Relaxed crystal structures

Y2Cr3Ge (C2), relaxed in r2SCAN:
{"group": "C2", "cell": {"a": 9.406, "b": 5.52, "c": 5.58, "beta": 124.2}, "sites": [["Y", "4c", 0.1214, 0, 0.8736], ["Cr", "2a", 0, 0.4748, 0], ["Cr", "4c", 0.2448, 0.2578, 0.4786], ["Ge", "2b", 0, 0.499, 0.5]]}
